Relaxed structures from a DFT study of these cases:
- (2,4-dimethylpentadienyl)(ethylcyclopentadienyl)ruthenium adsorbed on a full inhibitor layer of butanethiol (bound by BuSH → C4H9S* + ½ H2; 5.6 per nm²) on bare TiN(100)
- the reaction Ru(EtCp)(dmpd) → Ru(dmpd)* + EtCp* (Ru(EtCp)(dmpd) = (2,4-dimethylpentadienyl)(ethylcyclopentadienyl)ruthenium) at a full inhibitor layer of butanethiol (bound by BuSH → C4H9S* + ½ H2; 5.6 per nm²) on bare TiN(100)
- the reaction Ru(EtCp)(dmpd) → Ru(EtCp)* + dmpd* (Ru(EtCp)(dmpd) = (2,4-dimethylpentadienyl)(ethylcyclopentadienyl)ruthenium) at a full inhibitor layer of butanethiol (bound by BuSH → C4H9S* + ½ H2; 5.6 per nm²) on bare TiN(100)
- the reaction [C4H9S]* + Ru(EtCp)(dmpd) → dmpd* + [C4H9S]Ru(EtCp) (Ru(EtCp)(dmpd) = (2,4-dimethylpentadienyl)(ethylcyclopentadienyl)ruthenium) at a full inhibitor layer of butanethiol (bound by BuSH → C4H9S* + ½ H2; 5.6 per nm²) on bare TiN(100)
- (2,4-dimethylpentadienyl)(ethylcyclopentadienyl)ruthenium adsorbed on a full inhibitor layer of butanethiol (bound by BuSH → C4H9S* + ½ H2; 5.6 per nm²), less one molecule per cell, on bare TiN(100)
- the reaction [C4H9S]* + Ru(EtCp)(dmpd) → dmpd* + [C4H9S]Ru(EtCp) (Ru(EtCp)(dmpd) = (2,4-dimethylpentadienyl)(ethylcyclopentadienyl)ruthenium) at a full inhibitor layer of butanethiol (bound by BuSH → C4H9S* + ½ H2; 5.6 per nm²), less one molecule per cell, on bare TiN(100)
- the reaction Ru(EtCp)(dmpd) → Ru(dmpd)* + EtCp* (Ru(EtCp)(dmpd) = (2,4-dimethylpentadienyl)(ethylcyclopentadienyl)ruthenium) at a full inhibitor layer of butanethiol (bound by BuSH → C4H9S* + ½ H2; 5.6 per nm²), less one molecule per cell, on bare TiN(100)
- the reaction Ru(EtCp)(dmpd) → Ru(EtCp)* + dmpd* (Ru(EtCp)(dmpd) = (2,4-dimethylpentadienyl)(ethylcyclopentadienyl)ruthenium) at a full inhibitor layer of butanethiol (bound by BuSH → C4H9S* + ½ H2; 5.6 per nm²), less one molecule per cell, on bare TiN(100)

They can include metastable forms and reference structures, such as a clean host or a free molecule. Learned potentials proposed many of the starting structures, and made any amorphous part.

A slab (C54H110N80RuS10Ti80), relaxed in r2SCAN+rVV10 with the first 80 atoms held:
335
Lattice="13.3585 0 0 0 13.3585 0 0 0 35" pbc="T T F"
N 0 0 6
N 6.679 0 6
Ti 4.676 0.668 6
Ti 11.355 0.668 6
N 2.672 1.336 6
N 9.351 1.336 6
Ti 0.668 2.004 6
Ti 7.347 2.004 6
N 5.343 2.672 6
N 12.023 2.672 6
Ti 3.34 3.34 6
Ti 10.019 3.34 6
N 1.336 4.008 6
N 8.015 4.008 6
Ti 6.011 4.676 6
Ti 12.691 4.676 6
N 4.008 5.343 6
N 10.687 5.343 6
Ti 2.004 6.011 6
Ti 8.683 6.011 6
N 0 6.679 6
N 6.679 6.679 6
Ti 4.676 7.347 6
Ti 11.355 7.347 6
N 2.672 8.015 6
N 9.351 8.015 6
Ti 0.668 8.683 6
Ti 7.347 8.683 6
N 5.343 9.351 6
N 12.023 9.351 6
Ti 3.34 10.019 6
Ti 10.019 10.019 6
N 1.336 10.687 6
N 8.015 10.687 6
Ti 6.011 11.355 6
Ti 12.691 11.355 6
N 4.008 12.023 6
N 10.687 12.023 6
Ti 2.004 12.691 6
Ti 8.683 12.691 6
Ti 0 0 8.112
Ti 6.679 0 8.112
N 4.676 0.668 8.112
N 11.355 0.668 8.112
Ti 2.672 1.336 8.112
Ti 9.351 1.336 8.112
N 0.668 2.004 8.112
N 7.347 2.004 8.112
Ti 5.343 2.672 8.112
Ti 12.023 2.672 8.112
N 3.34 3.34 8.112
N 10.019 3.34 8.112
Ti 1.336 4.008 8.112
Ti 8.015 4.008 8.112
N 6.011 4.676 8.112
N 12.691 4.676 8.112
Ti 4.008 5.343 8.112
Ti 10.687 5.343 8.112
N 2.004 6.011 8.112
N 8.683 6.011 8.112
Ti 0 6.679 8.112
Ti 6.679 6.679 8.112
N 4.676 7.347 8.112
N 11.355 7.347 8.112
Ti 2.672 8.015 8.112
Ti 9.351 8.015 8.112
N 0.668 8.683 8.112
N 7.347 8.683 8.112
Ti 5.343 9.351 8.112
Ti 12.023 9.351 8.112
N 3.34 10.019 8.112
N 10.019 10.019 8.112
Ti 1.336 10.687 8.112
Ti 8.015 10.687 8.112
N 6.011 11.355 8.112
N 12.691 11.355 8.112
Ti 4.008 12.023 8.112
Ti 10.687 12.023 8.112
N 2.004 12.691 8.112
N 8.683 12.691 8.112
Ti 4.662 0.661 10.235
Ti 11.366 0.673 10.223
Ti 0.655 1.997 10.235
Ti 7.359 2.009 10.222
Ti 3.351 3.345 10.223
Ti 10.006 3.332 10.235
Ti 5.998 4.668 10.235
Ti 12.702 4.681 10.223
Ti 1.99 6.004 10.235
Ti 8.694 6.017 10.222
Ti 11.341 7.34 10.235
Ti 4.687 7.353 10.222
Ti 0.679 8.689 10.224
Ti 7.334 8.676 10.234
Ti 3.326 10.012 10.235
Ti 10.03 10.025 10.223
Ti 12.677 11.348 10.235
Ti 6.022 11.36 10.222
Ti 2.015 12.696 10.224
Ti 8.67 12.684 10.235
N 6.673 0.008 10.266
N 2.666 1.344 10.267
N 9.355 1.326 10.269
N 5.347 2.662 10.269
N 12.017 2.68 10.266
N 1.339 3.997 10.269
N 8.009 4.016 10.266
N 10.69 5.333 10.269
N 4.001 5.352 10.266
N 6.683 6.669 10.268
N 13.352 6.688 10.266
N 2.675 8.005 10.269
N 9.344 8.024 10.266
N 12.026 9.341 10.268
N 5.337 9.359 10.266
N 1.33 10.695 10.266
N 8.019 10.677 10.268
N 4.011 12.013 10.269
N 10.681 12.031 10.266
N 0.004 13.348 10.269
N 4.608 0.636 12.294
N 11.413 0.698 12.257
N 0.6 1.972 12.293
N 7.407 2.034 12.255
N 9.951 3.308 12.293
N 3.398 3.37 12.258
N 5.944 4.644 12.293
N 12.749 4.705 12.257
N 1.935 5.979 12.293
N 8.742 6.041 12.256
N 11.285 7.315 12.289
N 4.735 7.378 12.255
N 0.727 8.713 12.259
N 7.278 8.651 12.291
N 3.272 9.987 12.293
N 10.077 10.049 12.258
N 12.622 11.323 12.293
N 6.07 11.385 12.256
N 2.062 12.72 12.259
N 8.615 12.659 12.294
Ti 6.671 0.023 12.375
Ti 9.366 1.313 12.371
Ti 2.663 1.358 12.377
Ti 5.358 2.649 12.371
Ti 12.014 2.694 12.376
Ti 1.35 3.984 12.372
Ti 8.007 4.031 12.375
Ti 10.7 5.32 12.371
Ti 3.999 5.366 12.375
Ti 6.693 6.656 12.371
Ti 13.349 6.702 12.375
Ti 2.686 7.993 12.371
Ti 9.341 8.039 12.374
Ti 12.036 9.329 12.371
Ti 5.335 9.373 12.375
Ti 1.327 10.709 12.377
Ti 8.028 10.665 12.371
Ti 4.022 12 12.372
Ti 10.678 12.045 12.376
Ti 0.014 13.335 12.372
S 10.283 0.078 14.516
S 6.279 1.419 14.511
S 2.261 2.747 14.516
S 11.612 4.085 14.515
S 7.606 5.427 14.513
S 3.596 6.763 14.51
S 12.925 8.096 14.51
S 8.928 9.438 14.511
S 4.937 10.764 14.512
S 0.924 12.098 14.517
H 1.417 5.931 15.134
H 10.735 7.281 15.129
H 4.101 0.609 15.171
H 0.083 1.928 15.17
H 9.434 3.267 15.168
H 5.428 4.608 15.162
H 6.748 8.624 15.167
H 2.761 9.95 15.18
H 12.105 11.278 15.174
H 8.108 12.616 15.179
C 5.058 0.756 15.685
C 1.039 2.075 15.686
C 10.39 3.414 15.684
C 6.382 4.759 15.68
C 2.362 6.094 15.665
C 11.682 7.43 15.659
C 7.705 8.768 15.681
C 3.719 10.1 15.691
C 13.063 11.422 15.687
C 9.066 12.764 15.691
H 1.399 1.088 15.985
H 10.75 2.428 15.985
H 6.743 3.774 15.985
H 2.725 5.114 15.982
H 12.037 6.445 15.968
H 8.064 7.78 15.978
H 4.079 9.116 15.999
H 0.065 10.434 15.98
H 9.428 11.777 15.988
H 5.417 13.128 15.989
H 5.784 6.628 16.549
H 1.74 7.967 16.508
H 11.053 9.291 16.527
H 3.147 11.984 16.537
H 8.486 1.274 16.571
H 4.476 2.63 16.551
H 0.445 3.941 16.561
H 9.797 5.282 16.558
H 7.111 10.631 16.566
H 12.457 13.278 16.582
C 8.905 0.318 16.897
C 4.897 1.677 16.884
C 0.874 2.99 16.89
C 10.224 4.33 16.888
C 6.209 5.676 16.881
C 2.161 7.017 16.855
C 11.5 8.348 16.859
C 7.546 9.679 16.889
C 3.564 11.033 16.882
C 12.903 12.329 16.898
H 9.895 0.532 17.318
H 5.887 1.895 17.303
H 1.864 3.217 17.305
H 11.213 4.554 17.305
H 7.196 5.901 17.304
H 3.135 7.248 17.303
H 12.485 8.593 17.269
H 8.538 9.907 17.296
H 4.557 11.253 17.293
H 0.537 12.564 17.3
H 3.027 0.854 17.55
H 4.345 4.829 17.536
H 0.294 6.137 17.455
H 9.654 7.484 17.549
H 12.37 2.154 17.568
H 8.36 3.495 17.562
H 5.692 8.834 17.583
H 1.696 10.218 17.576
H 11.059 11.471 17.602
H 7.032 12.851 17.56
C 1.253 6.404 17.915
C 4.017 1.068 17.969
C 0.003 2.376 17.98
C 9.351 3.716 17.976
C 5.328 5.061 17.962
C 10.646 7.719 17.953
C 6.688 9.057 17.985
C 2.686 10.455 17.985
C 12.058 11.694 17.997
C 8.023 13.063 17.979
H 11.087 6.76 18.244
H 4.434 0.1 18.264
H 0.428 1.411 18.277
H 9.774 2.751 18.274
H 5.757 4.101 18.27
H 1.693 5.463 18.263
H 7.118 8.092 18.272
H 3.106 9.502 18.327
H 12.494 10.726 18.27
H 8.438 12.093 18.273
H 0.566 8.267 18.781
H 3.446 2.925 18.946
H 12.788 4.235 18.949
H 8.766 5.572 18.947
H 4.711 6.914 18.914
H 10.063 9.569 18.938
H 2.098 12.353 18.867
H 11.487 0.171 19.011
H 7.456 1.561 18.957
H 6.101 10.9 18.979
C 1.02 7.325 19.101
C 7.882 0.587 19.212
C 3.874 1.952 19.2
C 13.222 3.266 19.208
C 9.207 4.605 19.204
C 5.159 5.954 19.183
C 10.503 8.6 19.187
C 6.557 9.937 19.222
C 2.539 11.4 19.17
C 11.937 12.561 19.243
H 1.952 7.576 19.61
H 11.476 8.793 19.646
H 3.513 11.62 19.618
H 8.854 0.767 19.678
H 4.845 2.133 19.668
H 0.837 3.456 19.667
H 10.18 4.801 19.663
H 6.121 6.165 19.657
H 7.537 10.141 19.662
H 12.92 12.753 19.683
H 0.362 6.871 19.845
H 3.225 1.487 19.947
H 4.517 5.483 19.931
H 9.867 8.129 19.941
H 1.908 10.965 19.946
H 7.234 0.123 19.959
H 12.581 2.803 19.962
H 8.569 4.138 19.959
H 5.94 9.456 19.985
H 11.322 12.077 20.005
H 0.18 9.685 20.663
H 3.643 9.613 20.934
H 3.741 7.807 21.011
C 3.538 8.723 21.549
H 2.798 6.349 21.559
C 0.223 9.634 21.739
H 12.411 7.792 22.193
H 1.432 11.438 22.312
H 1.304 5.816 22.427
C 2.156 6.492 22.417
C 12.968 8.644 22.553
C 0.888 10.555 22.615
Ru 1.808 8.587 22.84
H 4.283 10.99 22.771
C 3.94 8.88 22.91
H 5.697 10.06 23.248
C 4.613 10.142 23.373
C 2.681 6.815 23.705
C 3.593 7.9 23.888
C 13.239 8.949 23.918
C 0.672 10.139 23.967
H 4.407 10.358 24.423
H 1.141 5.783 24.782
H 12.904 8.372 24.767
C 2.168 6.115 24.935
H 3.862 8.131 24.915
H 1.977 11.5 24.927
H 2.771 5.225 25.14
C 1.105 10.893 25.186
H 0.313 11.603 25.454
H 2.199 6.756 25.818
H 2.22 9.313 26.151
C 1.42 10.016 26.39
H 0.549 9.435 26.7
H 1.733 10.621 27.242

A slab (C54H110N80RuS10Ti80), relaxed in r2SCAN+rVV10 with the first 80 atoms held:
335
Lattice="13.3585 0 0 0 13.3585 0 0 0 35" pbc="T T F"
N 0 0 6
N 6.679 0 6
Ti 4.676 0.668 6
Ti 11.355 0.668 6
N 2.672 1.336 6
N 9.351 1.336 6
Ti 0.668 2.004 6
Ti 7.347 2.004 6
N 5.343 2.672 6
N 12.023 2.672 6
Ti 3.34 3.34 6
Ti 10.019 3.34 6
N 1.336 4.008 6
N 8.015 4.008 6
Ti 6.011 4.676 6
Ti 12.691 4.676 6
N 4.008 5.343 6
N 10.687 5.343 6
Ti 2.004 6.011 6
Ti 8.683 6.011 6
N 0 6.679 6
N 6.679 6.679 6
Ti 4.676 7.347 6
Ti 11.355 7.347 6
N 2.672 8.015 6
N 9.351 8.015 6
Ti 0.668 8.683 6
Ti 7.347 8.683 6
N 5.343 9.351 6
N 12.023 9.351 6
Ti 3.34 10.019 6
Ti 10.019 10.019 6
N 1.336 10.687 6
N 8.015 10.687 6
Ti 6.011 11.355 6
Ti 12.691 11.355 6
N 4.008 12.023 6
N 10.687 12.023 6
Ti 2.004 12.691 6
Ti 8.683 12.691 6
Ti 0 0 8.112
Ti 6.679 0 8.112
N 4.676 0.668 8.112
N 11.355 0.668 8.112
Ti 2.672 1.336 8.112
Ti 9.351 1.336 8.112
N 0.668 2.004 8.112
N 7.347 2.004 8.112
Ti 5.343 2.672 8.112
Ti 12.023 2.672 8.112
N 3.34 3.34 8.112
N 10.019 3.34 8.112
Ti 1.336 4.008 8.112
Ti 8.015 4.008 8.112
N 6.011 4.676 8.112
N 12.691 4.676 8.112
Ti 4.008 5.343 8.112
Ti 10.687 5.343 8.112
N 2.004 6.011 8.112
N 8.683 6.011 8.112
Ti 0 6.679 8.112
Ti 6.679 6.679 8.112
N 4.676 7.347 8.112
N 11.355 7.347 8.112
Ti 2.672 8.015 8.112
Ti 9.351 8.015 8.112
N 0.668 8.683 8.112
N 7.347 8.683 8.112
Ti 5.343 9.351 8.112
Ti 12.023 9.351 8.112
N 3.34 10.019 8.112
N 10.019 10.019 8.112
Ti 1.336 10.687 8.112
Ti 8.015 10.687 8.112
N 6.011 11.355 8.112
N 12.691 11.355 8.112
Ti 4.008 12.023 8.112
Ti 10.687 12.023 8.112
N 2.004 12.691 8.112
N 8.683 12.691 8.112
Ti 4.662 0.661 10.236
Ti 11.367 0.673 10.224
Ti 0.655 1.996 10.236
Ti 7.359 2.009 10.223
Ti 3.351 3.345 10.224
Ti 10.006 3.332 10.235
Ti 5.998 4.668 10.235
Ti 12.702 4.681 10.224
Ti 1.99 6.004 10.235
Ti 8.695 6.017 10.223
Ti 11.341 7.34 10.235
Ti 4.687 7.353 10.223
Ti 0.679 8.689 10.224
Ti 7.334 8.676 10.235
Ti 3.326 10.012 10.235
Ti 10.031 10.025 10.224
Ti 12.677 11.348 10.235
Ti 6.023 11.361 10.223
Ti 2.015 12.696 10.224
Ti 8.67 12.684 10.235
N 6.673 0.009 10.266
N 2.666 1.344 10.267
N 9.355 1.326 10.269
N 5.347 2.662 10.269
N 12.017 2.68 10.267
N 1.34 3.997 10.27
N 8.009 4.016 10.266
N 10.691 5.333 10.269
N 4.001 5.352 10.267
N 6.683 6.669 10.269
N 13.352 6.688 10.267
N 2.675 8.005 10.269
N 9.345 8.024 10.266
N 12.026 9.341 10.269
N 5.337 9.36 10.266
N 1.33 10.695 10.267
N 8.019 10.677 10.269
N 4.011 12.013 10.27
N 10.681 12.031 10.266
N 0.004 13.348 10.27
N 4.609 0.636 12.294
N 11.413 0.698 12.257
N 0.6 1.972 12.293
N 7.407 2.034 12.255
N 9.952 3.308 12.293
N 3.399 3.37 12.258
N 5.944 4.644 12.293
N 12.749 4.705 12.258
N 1.936 5.979 12.292
N 8.742 6.041 12.257
N 11.285 7.315 12.289
N 4.735 7.378 12.256
N 0.727 8.713 12.26
N 7.279 8.651 12.29
N 3.272 9.987 12.292
N 10.077 10.049 12.258
N 12.623 11.323 12.292
N 6.07 11.385 12.256
N 2.062 12.72 12.259
N 8.616 12.659 12.293
Ti 6.671 0.023 12.375
Ti 9.366 1.313 12.371
Ti 2.663 1.358 12.377
Ti 5.358 2.649 12.371
Ti 12.014 2.694 12.376
Ti 1.35 3.984 12.372
Ti 8.007 4.031 12.376
Ti 10.701 5.32 12.371
Ti 3.999 5.367 12.375
Ti 6.694 6.656 12.371
Ti 13.349 6.702 12.375
Ti 2.686 7.993 12.371
Ti 9.341 8.039 12.375
Ti 12.036 9.329 12.372
Ti 5.335 9.373 12.374
Ti 1.327 10.709 12.377
Ti 8.029 10.665 12.372
Ti 4.022 12 12.371
Ti 10.678 12.045 12.376
Ti 0.014 13.335 12.372
S 10.281 0.077 14.516
S 6.279 1.421 14.511
S 2.26 2.746 14.517
S 11.611 4.084 14.515
S 7.603 5.428 14.515
S 3.594 6.762 14.511
S 12.926 8.095 14.511
S 8.928 9.437 14.513
S 4.938 10.764 14.511
S 0.922 12.097 14.517
H 1.412 5.938 15.135
H 10.734 7.287 15.133
H 4.1 0.614 15.171
H 0.08 1.93 15.169
H 9.431 3.268 15.166
H 5.422 4.616 15.163
H 6.746 8.63 15.168
H 2.761 9.953 15.176
H 12.101 11.281 15.171
H 8.105 12.62 15.178
C 5.057 0.758 15.684
C 1.036 2.074 15.685
C 10.387 3.413 15.683
C 6.376 4.762 15.682
C 2.359 6.093 15.665
C 11.684 7.428 15.661
C 7.703 8.769 15.682
C 3.719 10.101 15.687
C 13.058 11.422 15.685
C 9.063 12.764 15.69
H 1.394 1.086 15.982
H 10.745 2.426 15.982
H 6.733 3.776 15.985
H 2.717 5.109 15.977
H 12.035 6.44 15.964
H 8.059 7.779 15.976
H 4.076 9.116 15.996
H 0.058 10.432 15.977
H 9.423 11.776 15.986
H 5.413 13.129 15.987
H 1.754 7.967 16.519
H 11.077 9.292 16.537
H 3.157 11.989 16.532
H 8.491 1.276 16.573
H 4.482 2.634 16.553
H 0.449 3.941 16.563
H 9.802 5.282 16.559
H 5.791 6.635 16.552
H 7.121 10.634 16.57
H 12.46 13.278 16.583
C 8.904 0.316 16.898
C 4.898 1.678 16.885
C 0.873 2.987 16.891
C 10.222 4.327 16.888
C 6.207 5.679 16.884
C 2.166 7.011 16.861
C 11.509 8.341 16.866
C 7.548 9.679 16.891
C 3.566 11.034 16.878
C 12.9 12.326 16.898
H 9.895 0.525 17.321
H 5.889 1.891 17.305
H 1.863 3.208 17.308
H 11.211 4.544 17.309
H 7.195 5.894 17.31
H 3.142 7.23 17.31
H 12.496 8.569 17.283
H 8.542 9.898 17.301
H 4.558 11.247 17.293
H 0.535 12.556 17.302
H 3.023 0.864 17.546
H 4.332 4.851 17.533
H 0.286 6.157 17.46
H 9.647 7.501 17.54
H 12.364 2.159 17.564
H 8.349 3.504 17.552
H 5.686 8.849 17.581
H 1.688 10.237 17.564
H 11.049 11.482 17.598
H 7.025 12.861 17.555
C 1.252 6.401 17.917
C 4.014 1.071 17.967
C 13.356 2.373 17.978
C 9.34 3.715 17.97
C 5.317 5.07 17.961
C 10.639 7.718 17.952
C 6.684 9.061 17.985
C 2.678 10.463 17.977
C 12.049 11.694 17.994
C 8.017 13.064 17.977
H 11.065 6.751 18.239
H 4.425 0.099 18.259
H 0.416 1.405 18.272
H 9.755 2.746 18.265
H 5.734 4.104 18.267
H 1.676 5.448 18.252
H 7.105 8.091 18.269
H 3.088 9.506 18.319
H 12.476 10.721 18.263
H 8.425 12.091 18.269
H 0.617 8.272 18.807
H 3.454 2.928 18.949
H 8.775 5.573 18.947
H 4.727 6.93 18.921
H 10.084 9.573 18.944
H 2.106 12.366 18.858
H 11.497 0.173 19.015
H 7.463 1.564 18.959
H 12.792 4.233 18.953
H 6.114 10.907 18.984
C 1.043 7.313 19.115
C 7.88 0.586 19.212
C 3.874 1.951 19.201
C 13.219 3.26 19.209
C 9.2 4.6 19.202
C 5.156 5.961 19.186
C 10.503 8.594 19.19
C 6.56 9.938 19.224
C 2.536 11.409 19.162
C 11.936 12.557 19.243
H 1.981 7.531 19.628
H 3.511 11.619 19.613
H 8.852 0.755 19.682
H 4.846 2.124 19.672
H 0.835 3.443 19.671
H 10.173 4.779 19.668
H 6.12 6.151 19.667
H 11.476 8.765 19.658
H 7.541 10.13 19.667
H 12.92 12.735 19.686
H 3.221 1.489 19.945
H 4.501 5.497 19.928
H 0.369 6.869 19.853
H 9.852 8.13 19.935
H 1.9 10.978 19.935
H 7.225 0.125 19.956
H 12.574 2.798 19.96
H 8.552 4.137 19.95
H 5.937 9.461 19.985
H 11.315 12.076 20.003
H 0.167 9.701 20.616
H 3.61 9.594 20.876
H 3.709 7.797 21.074
C 3.508 8.748 21.549
H 2.759 6.382 21.71
C 0.202 9.699 21.694
H 12.388 7.878 22.222
H 1.407 11.528 22.195
C 12.943 8.746 22.547
C 0.861 10.658 22.532
H 1.271 5.911 22.621
C 2.124 6.582 22.562
H 4.27 11.088 22.605
Ru 1.78 8.701 22.852
C 3.912 8.995 22.895
H 5.673 10.188 23.168
C 4.587 10.285 23.273
C 2.655 6.987 23.824
C 3.568 8.081 23.936
C 13.206 9.111 23.899
C 0.638 10.303 23.9
H 4.371 10.579 24.302
H 12.865 8.573 24.771
H 1.956 11.683 24.813
H 3.839 8.378 24.946
H 1.123 6.017 24.97
C 2.149 6.365 25.098
C 1.064 11.111 25.086
H 0.284 11.853 25.299
H 2.758 5.492 25.357
H 2.179 7.06 25.938
H 2.114 9.553 26.153
C 1.335 10.293 26.341
H 0.441 9.759 26.669
H 1.657 10.934 27.163
